Relaxed point defects in LiZr15ScO31 (P1)

Each is one defect in a periodic cell, named by the atoms that it adds and removes. Nearby atoms may have rearranged, and its site needn't be the most stable one. Unless it was free, the lattice is the bulk crystal's, which may come from another functional.

One Zr vacancy (Li3O93Sc3Zr44), relaxed in r2SCAN:
143
Lattice="4.4008 -2.6158 -11.321 -10.3806 6.8375 0.0006 21.9874 -0.0033 -0.0018" pbc="T T T"
O 7.738 -1.457 -11.115
O 15.045 -1.312 -11.139
O 22.308 -1.461 -10.975
O 25.349 -2.06 -10.852
O 10.668 -2.075 -10.84
O 17.868 -2.122 -10.839
O 5.587 0.414 -10.588
O 12.892 0.356 -10.586
O 20.244 0.438 -10.61
O 9.404 1.208 -10.464
O 16.811 1.423 -10.462
O 2.139 1.411 -10.438
Zr 7.607 0.245 -10.152
Zr 0.244 0.403 -10.088
Zr 14.904 0.484 -10.086
Zr 10.988 -0.079 -9.957
Zr 13.243 4.102 -9.956
Zr 5.661 4.201 -9.957
Zr 18.39 -0.149 -9.932
Zr 3.695 -0.032 -9.949
Li 9.11 3.839 -9.872
Zr 1.818 3.572 -9.751
Zr 16.553 3.556 -9.751
Zr -1.583 3.946 -9.842
O 14.605 2.582 -9.399
O -0.096 2.547 -9.336
O -3.475 3.595 -9.202
O 3.779 3.692 -9.229
O 1.836 -0.798 -9.01
O 16.364 -0.746 -8.987
O 9.06 -0.975 -8.945
O 19.391 -1.428 -8.794
O 4.699 -1.49 -8.719
O 11.93 -1.518 -8.66
O 4.083 1.064 -8.28
O 11.349 1.106 -8.298
O 18.697 1.002 -8.248
O 7.051 0.519 -8.1
O 21.672 0.231 -8.036
O 14.258 0.353 -8.032
O 9.148 2.802 -7.954
O 5.951 3.628 -7.895
O 12.792 3.708 -7.913
O 1.88 2.732 -7.755
O 16.486 2.766 -7.764
Zr 3.935 2.826 -7.281
Zr -0.109 2.134 -7.191
Zr 14.5 2.248 -7.213
Zr -3.403 2.72 -7.241
Zr 11.002 2.795 -7.151
Sc 19.703 -0.49 -7.096
Sc 5.18 -0.185 -7.054
Zr 7.41 2.365 -7.06
Sc 12.431 -0.22 -7.049
Zr 23.17 -0.963 -6.932
Zr 8.511 -0.888 -6.912
Zr 15.833 -0.875 -6.902
Li -5.802 4.335 -6.893
Li 1.429 4.306 -6.92
O 3.529 4.915 -6.597
O -3.801 4.969 -6.604
O 3.223 -0.968 -6.48
O 10.86 4.881 -6.535
O 10.524 -0.935 -6.437
O 17.792 -0.888 -6.392
O -1.892 1.619 -6.147
O 5.445 1.69 -6.142
O 12.716 1.677 -6.145
O 0.955 0.796 -5.888
O 8.34 0.88 -5.872
O 15.562 0.881 -5.933
O 15.098 3.392 -5.552
O 0.455 3.378 -5.541
O 7.762 3.377 -5.371
O 10.555 2.64 -5.155
O 3.26 2.67 -5.2
O 17.916 2.675 -5.188
O 12.86 5.019 -4.985
O -1.815 5.077 -4.965
O 5.501 5.068 -4.97
O 5.145 -0.662 -4.781
O 12.46 -0.675 -4.782
O 19.783 -0.691 -4.716
Zr -7.134 5.185 -4.452
Zr -3.736 4.686 -4.352
Zr 0.19 5.166 -4.438
Zr 7.522 5.194 -4.413
Zr 3.59 4.673 -4.331
Zr 10.909 4.684 -4.328
Zr 1.395 1.936 -4.211
Zr 16.037 1.943 -4.193
Zr 12.154 1.433 -4.068
Zr 19.447 1.433 -4.107
Zr 4.804 1.472 -4.099
Zr 8.719 1.939 -4.097
O 2.887 0.449 -3.765
O 10.209 0.442 -3.724
O 17.52 0.47 -3.735
O -0.537 1.542 -3.578
O 6.801 1.512 -3.558
O 14.134 1.526 -3.568
O -5.647 3.923 -3.372
O 1.679 3.921 -3.357
O 9.051 3.925 -3.292
O -2.737 3.236 -3.091
O 4.578 3.241 -3.064
O 11.88 3.219 -3.056
O -3.316 5.729 -2.611
O 3.977 5.721 -2.61
O 11.4 5.752 -2.64
O -0.425 5.027 -2.36
O 14.22 5.012 -2.377
O 6.922 5.045 -2.34
O 4.848 0.625 -2.118
O 12.177 0.595 -2.11
O 19.496 0.613 -2.063
O 1.449 1.664 -1.976
O 16.092 1.66 -1.95
O 8.766 1.661 -1.931
Zr -0.469 0.686 -1.633
Zr 6.837 0.676 -1.577
Zr 2.936 0.143 -1.55
Zr 10.252 0.164 -1.54
Zr 17.52 0.163 -1.479
Zr 14.183 0.642 -1.531
Zr -2.314 4.286 -1.36
Zr 1.099 3.806 -1.276
Zr 15.753 3.78 -1.276
Zr 5.005 4.32 -1.291
Zr 12.363 4.282 -1.339
Zr 8.417 3.809 -1.245
O -0.786 2.823 -0.888
O 6.546 2.819 -0.911
O 13.868 2.788 -0.903
O -4.206 3.795 -0.762
O 3.076 3.863 -0.723
O 10.414 3.941 -0.73
O -9.312 6.296 -0.514
O -1.994 6.279 -0.508
O 5.326 6.277 -0.546
O -6.416 5.57 -0.296
O 0.881 5.598 -0.238
O 8.116 5.562 -0.132
